Relaxed structures from a DFT study of an adatom of Hf on free-standing monolayer 1T-SnS2

They can include metastable forms and reference structures, such as a clean host or a free molecule. Learned potentials proposed many of the starting structures, and made any amorphous part.

A slab (HfS72Sn36, charge +2), relaxed in r2SCAN+rVV10:
109
Lattice="21.931 0 0 -10.9655 18.9928 0 0 0 19" pbc="T T F"
S 9.147 1.049 7.724
S 12.791 1.048 7.731
S 1.967 1.137 7.653
S 5.51 1.064 7.723
S 16.422 1.062 7.738
S 19.962 1.137 7.66
S 3.674 4.241 7.729
S 7.325 4.23 7.698
S 10.968 4.218 7.7
S 14.609 4.228 7.704
S 18.257 4.24 7.734
S 5.48 7.396 7.727
S 9.137 7.387 7.698
S 12.796 7.386 7.698
S 16.453 7.393 7.726
S 10.965 10.536 7.697
S 14.63 10.549 7.72
S 7.301 10.552 7.728
S 9.129 13.693 7.731
S 12.799 13.691 7.724
S 10.964 16.722 7.655
S 0 4.165 7.831
S -1.811 7.376 7.771
S 1.813 7.377 7.772
S -3.646 10.555 7.754
S 0.002 10.552 7.775
S 3.649 10.557 7.761
S -5.482 13.735 7.761
S -1.824 13.717 7.771
S 1.83 13.718 7.778
S 5.484 13.738 7.776
S -7.359 16.911 7.82
S -3.668 16.875 7.763
S 0.004 16.875 7.759
S 3.674 16.875 7.778
S 7.358 16.912 7.835
Sn 0 0.001 8.58
Sn 3.759 0.036 9.211
Sn 7.354 0.002 9.205
Sn 10.966 0 9.207
Sn 14.579 0.002 9.22
Sn 18.174 0.037 9.227
Sn 1.912 3.237 9.218
Sn 5.539 3.198 9.174
Sn 9.154 3.173 9.176
Sn 12.778 3.173 9.181
Sn 16.393 3.199 9.184
Sn 20.022 3.237 9.223
Sn 7.325 6.341 9.176
Sn 10.966 6.331 9.165
Sn 14.608 6.342 9.178
Sn -3.677 6.368 9.214
Sn 3.679 6.368 9.212
Sn -5.481 9.497 9.202
Sn -1.826 9.508 9.235
Sn 1.828 9.508 9.239
Sn 5.483 9.497 9.207
Sn 9.137 9.48 9.176
Sn 12.795 9.48 9.174
Sn -7.289 12.625 9.203
Sn 7.291 12.625 9.215
Sn 10.966 12.598 9.175
Sn -3.645 12.657 9.23
Sn 0.001 12.662 9.248
Sn 3.647 12.657 9.241
Sn 9.119 15.72 9.223
Sn 12.814 15.721 9.213
Sn -1.817 15.822 9.232
Sn 1.819 15.822 9.241
Sn 0.001 6.365 9.267
Sn -5.452 15.811 9.255
Sn 5.454 15.811 9.274
S 9.142 5.279 10.639
S 12.789 5.28 10.641
S 10.967 8.437 10.638
S 3.663 2.112 10.668
S 7.316 2.122 10.655
S 10.965 2.118 10.657
S 14.615 2.125 10.665
S 18.271 2.116 10.679
S -1.856 5.289 10.705
S 1.859 5.287 10.703
S 5.498 5.274 10.657
S 16.435 5.277 10.662
S -3.664 8.448 10.69
S 3.665 8.445 10.692
S 7.318 8.438 10.656
S 14.615 8.44 10.654
S 0 8.451 10.721
S -5.483 11.599 10.684
S -1.831 11.607 10.709
S 1.829 11.606 10.714
S 5.485 11.597 10.694
S 9.148 11.595 10.658
S 12.788 11.596 10.653
S -7.313 14.741 10.694
S 7.317 14.741 10.708
S -3.649 14.769 10.712
S -0.002 14.775 10.712
S 3.648 14.768 10.726
S 10.969 14.765 10.671
S -1.821 17.943 10.688
S 1.818 17.944 10.696
S -5.457 17.957 10.694
S 5.459 17.958 10.711
S 0.003 2.34 10.935
S -8.935 17.822 10.928
S 8.942 17.823 10.938
Hf 0.005 0 11.347

A slab (HfS72Sn36), relaxed in r2SCAN+rVV10:
109
Lattice="21.931 0 0 -10.9655 18.9928 0 0 0 19" pbc="T T F"
S 5.544 1.065 7.71
S 9.146 1.072 7.718
S 7.312 4.237 7.748
S 3.665 10.549 7.742
S 14.609 10.539 7.717
S -3.66 10.558 7.705
S 0.005 10.56 7.712
S -5.474 13.7 7.685
S -1.822 13.716 7.689
S 1.825 13.712 7.716
S 12.813 13.661 7.715
S -7.264 16.856 7.696
S -3.634 16.884 7.686
S -0.006 16.885 7.711
S 1.963 1.058 7.758
S 12.76 1.065 7.777
S 3.642 4.228 7.784
S 10.967 4.232 7.772
S 0.064 4.289 7.813
S -1.843 7.414 7.763
S 1.845 7.409 7.764
S 5.478 7.389 7.766
S 9.133 7.391 7.764
S 12.784 7.381 7.771
S 16.422 7.412 7.771
S 10.952 10.546 7.752
S 7.307 10.558 7.771
S 5.473 13.694 7.772
S 9.125 13.728 7.794
S 7.283 16.794 7.824
S 11.03 16.763 7.763
S 3.626 16.883 7.772
S 16.314 1.118 7.866
S 14.642 4.208 7.876
S 18.153 4.305 7.859
S 20.367 0.902 8.044
Sn -5.446 15.807 9.145
Sn 7.346 -0.002 9.173
Sn 10.928 0.001 9.202
Sn 5.505 3.173 9.215
Sn 9.132 3.174 9.217
Sn -1.843 3.576 9.224
Sn 7.308 6.34 9.231
Sn 10.952 6.34 9.243
Sn -5.501 9.53 9.197
Sn -1.831 9.534 9.183
Sn 1.836 9.528 9.206
Sn 5.484 9.497 9.235
Sn 9.13 9.496 9.234
Sn 12.784 9.499 9.218
Sn -7.29 12.633 9.173
Sn 3.633 12.64 9.211
Sn 10.971 12.641 9.222
Sn -3.649 12.664 9.152
Sn -0.005 12.666 9.166
Sn -9.052 15.727 9.191
Sn -1.825 15.822 9.155
Sn 1.794 15.813 9.191
Sn -10.643 18.808 9.175
Sn 6.946 18.802 9.234
Sn -7.179 18.97 9.187
Sn 1.863 3.163 9.296
Sn 12.76 3.178 9.277
Sn 3.662 6.34 9.25
Sn 0.028 6.444 9.261
Sn 14.594 6.355 9.274
Sn -3.707 6.451 9.283
Sn 7.306 12.653 9.259
Sn 5.4 15.748 9.272
Sn 9.159 15.801 9.306
Sn 3.526 18.98 9.292
Sn 16.405 3.192 9.474
Hf 19.918 1.165 10.577
S -5.474 11.628 10.648
S -1.831 11.633 10.641
S -7.243 14.721 10.649
S -3.643 14.765 10.625
S -0.025 14.761 10.645
S -5.405 17.908 10.647
S 3.734 2.093 10.687
S 7.321 2.1 10.668
S 10.914 2.107 10.698
S 1.83 5.302 10.728
S 5.492 5.28 10.697
S 9.122 5.279 10.695
S 12.752 5.302 10.733
S 7.306 8.444 10.701
S 0.021 8.535 10.691
S 3.653 8.456 10.696
S 10.957 8.454 10.696
S 14.6 8.489 10.695
S -3.679 8.55 10.696
S 1.809 11.617 10.668
S 5.469 11.6 10.701
S 9.141 11.597 10.704
S 12.81 11.604 10.671
S 3.585 14.707 10.699
S 11.022 14.715 10.695
S 7.29 14.758 10.739
S -8.929 17.82 10.675
S -1.842 17.922 10.651
S 1.721 17.906 10.704
S 14.489 2.088 10.795
S 16.405 5.405 10.79
S -1.824 5.587 10.781
S 5.215 17.782 10.792
S 0.357 1.839 10.958
S 9.555 17.77 10.965
S 17.944 2.307 11.315

A slab (HfS72Sn36), relaxed in r2SCAN+rVV10:
109
Lattice="21.931 0 0 -10.9655 18.9928 0 0 0 19" pbc="T T F"
S 9.14 1.07 7.744
S -1.83 7.441 7.709
S 1.868 7.434 7.717
S 16.406 7.435 7.739
S 3.678 10.547 7.722
S 14.601 10.546 7.748
S -3.67 10.566 7.703
S 0.01 10.566 7.69
S -5.483 13.705 7.719
S -1.83 13.72 7.688
S 1.827 13.708 7.703
S -3.648 16.882 7.711
S -0.007 16.885 7.708
S 1.922 1.079 7.809
S 5.512 1.061 7.764
S 12.768 1.065 7.771
S 16.356 1.081 7.819
S 3.658 4.208 7.789
S 7.313 4.219 7.778
S 10.97 4.221 7.788
S 14.621 4.211 7.808
S 0.071 4.342 7.76
S 18.202 4.343 7.77
S 5.502 7.38 7.762
S 9.144 7.381 7.79
S 12.781 7.381 7.784
S 7.327 10.544 7.788
S 10.959 10.543 7.801
S 5.479 13.679 7.774
S 12.804 13.675 7.789
S -7.293 16.852 7.765
S 3.642 16.857 7.761
S 9.142 13.736 7.885
S 7.298 16.732 7.856
S 10.981 16.728 7.857
S 20.101 1.367 8.037
Sn 9.14 3.166 9.245
Sn -1.825 3.542 9.175
Sn 3.674 6.347 9.224
Sn 7.317 6.325 9.25
Sn 14.605 6.346 9.249
Sn -3.7 6.457 9.207
Sn 0.047 6.458 9.195
Sn -5.498 9.529 9.201
Sn -1.826 9.54 9.156
Sn 1.845 9.529 9.176
Sn 5.488 9.487 9.23
Sn -7.29 12.629 9.222
Sn 3.638 12.63 9.198
Sn -3.65 12.667 9.163
Sn -0.003 12.667 9.151
Sn -5.451 15.806 9.188
Sn -1.826 15.821 9.16
Sn 1.799 15.806 9.178
Sn -10.615 18.772 9.218
Sn 6.961 18.771 9.224
Sn -3.623 18.985 9.206
Sn -0.03 18.985 9.206
Sn 1.844 3.197 9.296
Sn 5.495 3.167 9.255
Sn 12.784 3.166 9.27
Sn 16.436 3.196 9.311
Sn 10.962 6.325 9.263
Sn 9.139 9.481 9.271
Sn 12.791 9.487 9.254
Sn 7.305 12.627 9.286
Sn 10.974 12.627 9.296
Sn -9.059 15.722 9.29
Sn 5.406 15.721 9.283
Sn -7.197 18.96 9.259
Sn 3.544 18.961 9.264
Sn 9.139 15.778 9.471
Hf 20.105 0.838 10.564
S -1.822 11.625 10.631
S 1.807 11.606 10.649
S -3.629 14.761 10.645
S -0.02 14.758 10.637
S 3.678 2.098 10.729
S 7.321 2.098 10.701
S 10.953 2.096 10.707
S 14.601 2.094 10.742
S 5.488 5.279 10.708
S 9.135 5.266 10.721
S 12.787 5.277 10.727
S 16.432 5.348 10.711
S 1.851 5.35 10.693
S -1.822 5.514 10.683
S 7.301 8.426 10.715
S 10.97 8.426 10.729
S -3.661 8.525 10.668
S 0.016 8.526 10.655
S 3.649 8.456 10.676
S 14.63 8.456 10.702
S -5.455 11.608 10.671
S 5.451 11.568 10.703
S 12.824 11.57 10.724
S -7.226 14.704 10.709
S 3.573 14.698 10.694
S -5.391 17.911 10.691
S -1.826 17.915 10.664
S 1.737 17.906 10.69
S 9.136 11.563 10.753
S 7.222 14.675 10.793
S 11.054 14.678 10.799
S -8.868 17.789 10.781
S 5.213 17.782 10.783
S -0.059 2.553 10.954
S 18.341 2.551 10.963
S 9.139 17.553 11.312

A slab (HfS72Sn36, net moment 2 μB), relaxed in r2SCAN+rVV10:
109
Lattice="21.931 0 0 -10.9655 18.9928 0 0 0 19" pbc="T T F"
S 1.969 1.132 7.67
S 19.966 1.132 7.671
S 10.967 16.717 7.673
S 9.146 1.047 7.813
S 12.791 1.047 7.816
S 5.528 1.055 7.802
S 16.407 1.055 7.807
S 7.33 4.226 7.795
S 10.969 4.221 7.804
S 14.606 4.226 7.799
S 3.683 4.252 7.797
S 18.251 4.253 7.801
S -1.822 7.38 7.831
S 1.825 7.38 7.829
S 5.485 7.39 7.808
S 9.145 7.381 7.802
S 12.792 7.381 7.804
S 16.451 7.39 7.812
S 7.307 10.547 7.811
S 10.968 10.53 7.798
S 14.629 10.546 7.813
S -3.648 10.552 7.825
S 0.001 10.557 7.833
S 3.652 10.553 7.824
S -5.482 13.721 7.836
S -1.819 13.711 7.836
S 1.824 13.712 7.837
S 5.486 13.722 7.837
S 9.122 13.675 7.806
S 12.812 13.675 7.806
S -3.659 16.877 7.836
S 0.003 16.874 7.829
S 3.664 16.878 7.84
S 0.001 4.192 7.867
S -7.331 16.893 7.875
S 7.335 16.893 7.878
Sn -10.963 18.989 8.564
Sn 3.749 0.028 9.285
Sn 18.187 0.027 9.289
Sn 1.901 3.226 9.278
Sn 5.525 3.186 9.264
Sn 9.151 3.168 9.277
Sn 12.784 3.168 9.281
Sn 16.41 3.186 9.269
Sn 20.034 3.226 9.28
Sn 7.323 6.335 9.274
Sn 10.968 6.328 9.274
Sn 14.613 6.335 9.279
Sn -3.671 6.358 9.286
Sn 0.002 6.352 9.319
Sn 3.675 6.358 9.282
Sn -5.48 9.494 9.288
Sn -1.825 9.501 9.297
Sn 1.829 9.501 9.295
Sn 5.484 9.494 9.285
Sn 9.139 9.481 9.277
Sn 12.796 9.481 9.279
Sn -7.291 12.628 9.291
Sn 7.296 12.628 9.29
Sn 10.968 12.612 9.27
Sn -3.647 12.656 9.3
Sn 0.002 12.66 9.305
Sn 3.652 12.656 9.3
Sn 9.122 15.73 9.288
Sn 12.814 15.73 9.287
Sn -5.461 15.813 9.327
Sn -1.82 15.821 9.302
Sn 1.824 15.821 9.303
Sn 5.465 15.813 9.33
Sn -3.618 18.99 9.289
Sn 0.002 18.989 9.291
Sn 3.623 18.99 9.293
S 7.321 2.113 10.746
S 14.614 2.112 10.75
S 5.492 5.279 10.742
S 9.148 5.278 10.743
S 12.786 5.278 10.745
S 16.444 5.28 10.746
S 7.316 8.435 10.749
S 10.967 8.427 10.744
S 9.139 11.592 10.749
S 12.796 11.593 10.749
S 3.673 2.119 10.753
S 10.967 2.113 10.753
S 18.264 2.119 10.757
S -1.861 5.303 10.767
S 1.867 5.303 10.765
S -3.659 8.44 10.763
S 0.003 8.447 10.777
S 3.664 8.44 10.76
S 14.619 8.435 10.752
S -5.481 11.595 10.766
S -1.822 11.604 10.772
S 1.827 11.604 10.771
S 5.486 11.595 10.765
S -7.302 14.723 10.774
S 7.306 14.722 10.775
S -3.645 14.764 10.784
S 0.002 14.765 10.774
S 3.649 14.763 10.785
S 10.968 14.75 10.759
S -1.82 17.94 10.767
S 1.824 17.94 10.769
S -5.436 17.953 10.773
S 5.441 17.952 10.777
S 0.003 2.35 11.001
S -8.93 17.816 11.008
S 8.935 17.815 11.011
Hf 0.003 0.001 11.33

A slab (HfS72Sn36, charge +1, net moment 1 μB), relaxed in r2SCAN+rVV10:
109
Lattice="21.931 0 0 -10.9655 18.9928 0 0 0 19" pbc="T T F"
S 1.973 1.122 7.656
S 19.964 1.137 7.69
S 10.985 16.723 7.656
S 5.519 1.072 7.76
S 9.149 1.053 7.769
S 12.79 1.054 7.778
S 16.42 1.051 7.78
S 7.324 4.238 7.763
S 10.971 4.224 7.767
S 14.604 4.229 7.765
S 18.265 4.246 7.781
S 3.683 4.253 7.781
S -1.814 7.375 7.811
S 1.821 7.381 7.816
S 5.483 7.392 7.79
S 9.138 7.386 7.772
S 12.793 7.38 7.766
S 16.449 7.389 7.778
S 7.306 10.549 7.788
S 10.957 10.531 7.761
S 14.628 10.543 7.768
S -3.653 10.552 7.788
S 0.005 10.554 7.806
S 3.648 10.555 7.804
S -5.484 13.722 7.786
S -1.825 13.716 7.794
S 1.828 13.711 7.806
S 5.483 13.727 7.814
S 9.123 13.678 7.778
S 12.798 13.679 7.759
S -7.357 16.908 7.839
S -3.66 16.882 7.786
S 0 16.88 7.788
S 3.671 16.877 7.81
S -0.016 4.189 7.862
S 7.327 16.91 7.86
Sn -10.956 18.988 8.578
Sn 3.753 0.038 9.237
Sn 7.349 0.003 9.239
Sn 10.966 -0.001 9.247
Sn 5.531 3.197 9.231
Sn 9.153 3.173 9.238
Sn 12.783 3.17 9.242
Sn 16.406 3.19 9.237
Sn 7.323 6.341 9.249
Sn 10.967 6.331 9.239
Sn 14.612 6.337 9.242
Sn -5.481 9.496 9.247
Sn 9.136 9.481 9.247
Sn 12.794 9.48 9.237
Sn 10.963 12.605 9.228
Sn 14.638 12.627 9.238
Sn 12.812 15.724 9.236
Sn 14.583 -0.002 9.261
Sn 18.179 0.027 9.267
Sn 1.904 3.23 9.263
Sn 20.032 3.236 9.268
Sn -3.672 6.364 9.26
Sn 0.005 6.361 9.307
Sn 3.676 6.364 9.268
Sn -1.825 9.505 9.269
Sn 1.828 9.506 9.277
Sn 5.482 9.497 9.266
Sn 7.291 12.629 9.267
Sn -3.648 12.658 9.254
Sn 0 12.662 9.271
Sn 3.646 12.656 9.276
Sn 9.118 15.73 9.262
Sn -5.458 15.814 9.274
Sn -1.821 15.823 9.254
Sn 1.82 15.821 9.268
Sn 5.457 15.809 9.305
S 3.686 2.096 10.717
S 7.316 2.114 10.703
S 10.969 2.11 10.711
S 14.611 2.115 10.716
S 18.277 2.112 10.724
S -1.856 5.302 10.75
S 5.496 5.275 10.719
S 9.146 5.28 10.709
S 12.792 5.277 10.707
S 16.441 5.282 10.715
S -3.666 8.449 10.731
S 3.659 8.445 10.744
S 7.32 8.437 10.725
S 10.966 8.434 10.708
S 14.623 8.439 10.71
S -5.481 11.603 10.718
S -1.831 11.613 10.735
S 1.824 11.609 10.746
S 5.481 11.602 10.743
S 9.145 11.598 10.717
S 12.793 11.601 10.701
S -7.316 14.734 10.718
S -3.645 14.767 10.733
S -0.008 14.772 10.735
S 10.996 14.755 10.714
S -1.824 17.938 10.719
S 1.815 17.943 10.731
S 5.445 17.948 10.749
S -5.452 17.962 10.718
S 1.861 5.304 10.754
S 0.004 8.452 10.758
S 7.299 14.731 10.752
S 3.647 14.765 10.757
S -0.026 2.331 10.98
S -8.91 17.804 10.957
S 8.936 17.851 10.978
Hf -10.946 18.983 11.344

A slab (HfS72Sn36, charge +2), relaxed in HSE06:
109
Lattice="21.9573 0 0 -10.9787 19.0156 0 0 0 19" pbc="T T F"
S 1.972 1.138 7.667
S 5.519 1.068 7.749
S 16.44 1.068 7.747
S 19.987 1.137 7.665
S 3.685 4.245 7.749
S 7.34 4.237 7.737
S 10.979 4.228 7.744
S 14.618 4.238 7.735
S 18.274 4.245 7.747
S 9.152 7.394 7.745
S 12.807 7.394 7.744
S 10.98 10.54 7.737
S 9.146 13.702 7.749
S 12.814 13.701 7.748
S 10.979 16.74 7.667
S 9.157 1.057 7.753
S 12.802 1.057 7.752
S 0.001 4.165 7.843
S -1.817 7.382 7.779
S 1.819 7.381 7.779
S 5.495 7.4 7.754
S 16.464 7.401 7.753
S -3.658 10.565 7.766
S 0.001 10.561 7.772
S 3.659 10.565 7.765
S 7.318 10.557 7.753
S 14.642 10.558 7.754
S -1.832 13.735 7.773
S 1.833 13.735 7.772
S -5.494 13.751 7.78
S 5.496 13.75 7.779
S -7.372 16.933 7.844
S -3.677 16.899 7.78
S 0 16.901 7.765
S 3.678 16.899 7.778
S 7.373 16.933 7.842
Sn 0.001 0.001 8.568
Sn 3.765 0.038 9.218
Sn 7.363 0.001 9.215
Sn 10.98 -0.001 9.21
Sn 14.596 0.001 9.213
Sn 18.194 0.037 9.216
Sn 1.914 3.241 9.218
Sn 5.548 3.203 9.188
Sn 9.166 3.177 9.203
Sn 12.793 3.177 9.202
Sn 16.411 3.203 9.185
Sn 20.044 3.241 9.216
Sn 7.335 6.349 9.203
Sn 10.98 6.338 9.202
Sn 14.624 6.349 9.202
Sn -3.682 6.375 9.214
Sn 3.683 6.375 9.215
Sn -5.488 9.508 9.211
Sn -1.829 9.519 9.222
Sn 1.83 9.519 9.222
Sn 5.49 9.508 9.211
Sn 9.148 9.489 9.203
Sn 12.811 9.489 9.203
Sn -7.298 12.638 9.215
Sn 7.299 12.639 9.214
Sn 10.98 12.61 9.188
Sn -3.649 12.672 9.223
Sn 0.001 12.677 9.225
Sn 3.651 12.672 9.221
Sn 9.13 15.737 9.218
Sn 12.828 15.736 9.217
Sn -1.819 15.84 9.222
Sn 1.821 15.84 9.221
Sn 0.001 6.373 9.258
Sn -5.459 15.829 9.259
Sn 5.46 15.829 9.257
S 3.662 2.114 10.659
S 7.322 2.12 10.656
S 10.98 2.113 10.66
S 14.637 2.12 10.654
S 18.295 2.114 10.656
S -1.856 5.294 10.683
S 1.857 5.295 10.684
S 5.498 5.28 10.657
S 9.152 5.283 10.655
S 12.808 5.283 10.654
S 16.461 5.28 10.655
S 10.98 8.449 10.655
S -3.662 8.458 10.673
S 0.001 8.463 10.691
S 3.663 8.459 10.673
S 7.32 8.451 10.661
S 14.639 8.451 10.661
S -5.484 11.614 10.674
S -1.828 11.621 10.678
S 1.83 11.621 10.677
S 5.485 11.615 10.672
S 9.155 11.615 10.656
S 12.804 11.615 10.656
S -7.321 14.761 10.684
S -3.648 14.784 10.692
S 0.001 14.789 10.678
S 3.65 14.784 10.69
S 7.322 14.761 10.683
S 10.98 14.787 10.658
S -5.465 17.976 10.684
S -1.821 17.958 10.673
S 1.823 17.958 10.672
S 5.466 17.976 10.682
S 0 2.346 10.924
S -8.948 17.843 10.927
S 8.947 17.842 10.925
Hf 0 0 11.335

A slab (HfS72Sn36, charge +1, net moment 1 μB), relaxed in HSE06:
109
Lattice="21.9573 0 0 -10.9787 19.0156 0 0 0 19" pbc="T T F"
S 1.986 1.11 7.668
S 20.001 1.131 7.678
S 11.011 16.741 7.668
S 5.525 1.07 7.787
S 9.153 1.056 7.784
S 12.799 1.058 7.768
S 16.441 1.053 7.757
S -0.012 4.195 7.846
S 7.334 4.238 7.778
S 10.979 4.23 7.776
S 14.618 4.238 7.756
S 3.692 4.25 7.786
S 18.287 4.251 7.757
S -1.818 7.387 7.783
S 1.826 7.386 7.789
S 5.496 7.396 7.782
S 9.152 7.394 7.782
S 12.805 7.394 7.776
S 16.463 7.403 7.769
S 10.975 10.546 7.779
S -3.665 10.572 7.78
S 0.001 10.569 7.773
S 3.656 10.566 7.771
S 7.322 10.559 7.782
S 14.641 10.561 7.784
S -5.497 13.746 7.81
S -1.838 13.738 7.786
S 1.826 13.73 7.773
S 5.495 13.742 7.788
S 9.144 13.693 7.786
S 12.815 13.696 7.787
S -3.674 16.903 7.809
S -0.009 16.903 7.779
S 3.673 16.897 7.783
S 7.34 16.928 7.845
S -7.363 16.928 7.878
Sn -10.963 19.007 8.565
Sn 7.358 0.003 9.25
Sn 10.98 -0.002 9.231
Sn 18.201 0.025 9.232
Sn 5.537 3.2 9.235
Sn 9.165 3.177 9.239
Sn 12.8 3.174 9.223
Sn 16.428 3.192 9.2
Sn 20.057 3.241 9.232
Sn 7.332 6.349 9.241
Sn 10.981 6.338 9.235
Sn 14.63 6.345 9.224
Sn -3.675 6.373 9.222
Sn 3.679 6.373 9.242
Sn -5.487 9.508 9.231
Sn -1.828 9.518 9.225
Sn 1.83 9.518 9.225
Sn 5.488 9.509 9.232
Sn 9.147 9.492 9.241
Sn 12.81 9.491 9.239
Sn 7.299 12.644 9.241
Sn 10.976 12.621 9.235
Sn -3.652 12.674 9.242
Sn 0 12.677 9.227
Sn 3.651 12.672 9.224
Sn -1.823 15.842 9.241
Sn 1.822 15.84 9.225
Sn 3.622 19.012 9.222
Sn 3.758 0.039 9.254
Sn 1.903 3.235 9.255
Sn 0.004 6.37 9.264
Sn 14.655 12.642 9.25
Sn 12.825 15.742 9.254
Sn -5.465 15.833 9.293
Sn 5.464 15.828 9.263
Sn 9.128 15.751 9.255
S 3.69 2.102 10.707
S 7.328 2.12 10.694
S 10.989 2.11 10.685
S 14.636 2.114 10.668
S 18.299 2.113 10.671
S -1.857 5.314 10.693
S 1.856 5.324 10.712
S 5.498 5.289 10.694
S 9.157 5.287 10.691
S 12.813 5.28 10.678
S 16.466 5.284 10.668
S 10.979 8.443 10.691
S 14.646 8.444 10.685
S -3.663 8.458 10.683
S 0.004 8.466 10.694
S 3.659 8.463 10.689
S 7.321 8.45 10.693
S -5.479 11.611 10.698
S -1.825 11.622 10.685
S 1.828 11.622 10.679
S 5.48 11.616 10.689
S 9.147 11.61 10.694
S 12.807 11.61 10.695
S 7.295 14.746 10.711
S -7.323 14.75 10.72
S -3.641 14.78 10.717
S 0.001 14.785 10.685
S 3.649 14.779 10.694
S 11.004 14.77 10.707
S -5.456 17.983 10.72
S -1.816 17.956 10.698
S 1.822 17.959 10.682
S 5.447 17.967 10.694
S -0.044 2.333 10.949
S 8.939 17.888 10.949
S -8.919 17.826 10.964
Hf -10.964 19.008 11.332

A slab (HfS72Sn36, net moment 2 μB), relaxed in HSE06:
109
Lattice="21.9573 0 0 -10.9787 19.0156 0 0 0 19" pbc="T T F"
S 1.965 1.138 7.681
S 19.991 1.139 7.684
S 10.976 16.749 7.677
S 5.527 1.063 7.811
S 9.152 1.057 7.808
S 12.806 1.057 7.808
S 16.431 1.061 7.811
S 7.332 4.235 7.807
S 10.978 4.231 7.809
S 14.625 4.234 7.804
S 3.682 4.258 7.815
S 18.277 4.257 7.813
S -1.824 7.387 7.827
S 1.825 7.387 7.828
S 5.49 7.398 7.813
S 9.152 7.393 7.81
S 12.805 7.393 7.808
S 16.468 7.398 7.809
S 10.978 10.548 7.803
S -3.656 10.565 7.805
S 0.001 10.568 7.808
S 3.657 10.565 7.807
S 7.316 10.561 7.81
S 14.641 10.561 7.807
S -5.493 13.742 7.82
S -1.826 13.731 7.804
S 1.827 13.732 7.805
S 5.493 13.742 7.822
S 9.133 13.699 7.808
S 12.824 13.698 7.807
S -3.669 16.904 7.821
S 0.001 16.901 7.803
S 3.669 16.903 7.822
S -0.001 4.204 7.885
S -7.338 16.917 7.878
S 7.339 16.916 7.88
Sn 0 0.001 8.556
Sn 3.748 0.029 9.284
Sn 7.353 0 9.27
Sn 10.979 -0.001 9.26
Sn 14.605 0 9.27
Sn 18.209 0.028 9.285
Sn 1.898 3.232 9.287
Sn 5.526 3.191 9.265
Sn 9.159 3.174 9.267
Sn 12.799 3.174 9.266
Sn 16.432 3.191 9.262
Sn 20.06 3.233 9.287
Sn 7.328 6.345 9.269
Sn 10.979 6.339 9.266
Sn 14.63 6.346 9.266
Sn -3.675 6.369 9.273
Sn 0.001 6.364 9.308
Sn 3.676 6.369 9.276
Sn -5.487 9.509 9.26
Sn -1.829 9.516 9.261
Sn 1.83 9.516 9.263
Sn 5.488 9.509 9.264
Sn 9.148 9.498 9.266
Sn 12.81 9.498 9.264
Sn -7.301 12.649 9.267
Sn 7.302 12.649 9.269
Sn 10.979 12.636 9.258
Sn -3.653 12.675 9.257
Sn 0 12.678 9.255
Sn 3.653 12.675 9.259
Sn -5.469 15.835 9.301
Sn -1.824 15.843 9.256
Sn 1.824 15.843 9.258
Sn 5.469 15.835 9.302
Sn 9.129 15.756 9.281
Sn 12.828 15.756 9.28
S 3.68 2.125 10.742
S 7.332 2.115 10.72
S 10.979 2.114 10.718
S 14.627 2.115 10.719
S 18.279 2.125 10.74
S -1.866 5.324 10.747
S 1.865 5.324 10.748
S 5.498 5.291 10.723
S 9.158 5.287 10.719
S 12.802 5.287 10.717
S 16.46 5.292 10.72
S 10.98 8.444 10.717
S -3.664 8.462 10.722
S 0 8.471 10.735
S 3.664 8.462 10.725
S 7.321 8.452 10.721
S 14.637 8.452 10.717
S -5.483 11.614 10.718
S -1.825 11.625 10.712
S 1.825 11.625 10.713
S 5.484 11.614 10.721
S 9.146 11.611 10.717
S 12.813 11.611 10.716
S -7.299 14.738 10.74
S 7.301 14.74 10.741
S -3.644 14.782 10.728
S 0 14.785 10.71
S 3.644 14.782 10.73
S 10.977 14.767 10.737
S -5.435 17.968 10.742
S -1.819 17.958 10.719
S 1.82 17.958 10.719
S 5.435 17.969 10.743
S 0 2.357 11.001
S -8.942 17.84 11.003
S 8.94 17.837 10.998
Hf 0 0 11.323
